Relaxed structures from a DFT study of gaseous TiCl(OEt); name: chloro(ethoxo)titanium

They can include metastable forms and fragments. An ion may have rearranged or come apart. Learned potentials proposed many of the starting structures.

The neutral form of TiCl(OEt) (2 C, 1 Cl, 5 H, 1 O and 1 Ti atoms, triplet), relaxed in ωB97X-D3(BJ):
10
pbc="F F F"
Ti -2.116 0.811 1.233
Cl -3.662 2.042 2.356
C 1.408 0.005 -0.443
C 0.089 -0.748 -0.492
O -0.892 -0.098 0.275
H 1.285 1.017 -0.837
H 2.165 -0.51 -1.042
H 1.77 0.075 0.586
H 0.218 -1.767 -0.108
H -0.266 -0.827 -1.526

The cation of TiCl(OEt) (2 C, 1 Cl, 5 H, 1 O and 1 Ti atoms, charge +1, doublet), relaxed in ωB97X-D3(BJ):
10
pbc="F F F"
Ti 2.237 0.741 1.05
Cl 1.59 1.893 2.766
C -1.166 -0.127 -0.163
C 0.117 -0.562 -0.834
O 1.264 -0.053 -0.102
H -2.012 -0.521 -0.73
H -1.249 0.962 -0.141
H -1.229 -0.516 0.855
H 0.214 -0.171 -1.848
H 0.234 -1.646 -0.853

The anion of TiCl(OEt) (2 C, 1 Cl, 5 H, 1 O and 1 Ti atoms, charge -1, doublet), relaxed in ωB97X-D3(BJ):
10
pbc="F F F"
Ti 1.501 1.986 -0.688
Cl 3.163 3.61 -0.756
C -0.432 -1.18 0.77
C -0.772 -0.26 -0.4
O 0.187 0.716 -0.577
H -1.202 -1.95 0.902
H 0.531 -1.667 0.594
H -0.35 -0.597 1.691
H -0.871 -0.863 -1.317
H -1.755 0.205 -0.219
